Relaxed surfaces of PbHf4N2GaTl (P3m1)

Miller indices refer to the conventional cell with roughly a = 3.2 Å, c = 17.2 Å. A slab's termination, or an adsorbate's site, needn't be the most stable one. Unless it was free, the lattice is the bulk crystal's, which may come from another functional.

A (0001) slab (1 Ga, 4 Hf, 2 N, 1 Pb and 1 Tl atoms), relaxed in r2SCAN with the first 3 atoms held:
9
Lattice="3.2597 0 0 -1.6298 2.823 0 0 0 29.7097" pbc="T T F"
Hf 1.63 0.941 12.457
Ga 0 1.882 14.623
Tl 0 1.882 17.272
Pb 1.63 0.941 7.333
Hf 0 1.882 9.984
N 0 0 11.216
Hf 1.63 0.941 19.753
N 0 0 20.935
Hf 0 1.882 22.202

A (0001) slab (1 Ga, 4 Hf, 2 N, 1 Pb and 1 Tl atoms), relaxed in r2SCAN with the first 3 atoms held:
9
Lattice="3.2597 0 0 -1.6298 2.823 0 0 0 29.7138" pbc="T T F"
Ga 0 1.882 12.161
Tl 0 1.882 14.81
Hf 1.63 0.941 17.288
Hf 0 1.882 7.526
N 0 0 8.79
Hf 1.63 0.941 9.993
N 0 0 18.509
Hf 0 1.882 19.735
Pb 1.63 0.941 22.386

A (10-10) slab (4 Ga, 16 Hf, 8 N, 4 Pb and 4 Tl atoms), relaxed in r2SCAN with the first 18 atoms held:
36
Lattice="3.2597 0 0 0 17.1753 0 0 0 27.2329" pbc="T T F"
Hf 1.63 4.951 11.264
Hf 1.63 12.243 11.264
Pb 1.63 17.169 11.264
N 0 3.741 12.205
N 0 13.43 12.205
Hf 1.63 2.456 13.146
Ga 1.63 7.117 13.146
Tl 1.63 9.766 13.146
Hf 1.63 14.704 13.146
Hf 0 4.951 14.087
Hf 0 12.243 14.087
Pb 0 17.169 14.087
N 1.63 3.741 15.028
N 1.63 13.43 15.028
Hf 0 2.456 15.969
Ga 0 7.117 15.969
Tl 0 9.766 15.969
Hf 0 14.704 15.969
Tl 1.63 9.874 7.443
Ga 1.63 7.085 7.835
Hf 0 4.879 8.614
Hf 0 12.292 8.615
N 1.63 13.558 9.334
N 1.63 3.601 9.377
Ga 0 7.114 10.293
Tl 0 9.755 10.281
Hf 0 2.474 10.4
Hf 0 14.672 10.377
Hf 1.63 4.904 16.887
Hf 1.63 12.277 16.899
Pb 1.63 17.167 17.001
N 0 3.806 17.91
N 0 13.354 17.918
Hf 1.63 2.488 18.606
Hf 1.63 14.684 18.616
Pb 0 -0.001 19.919
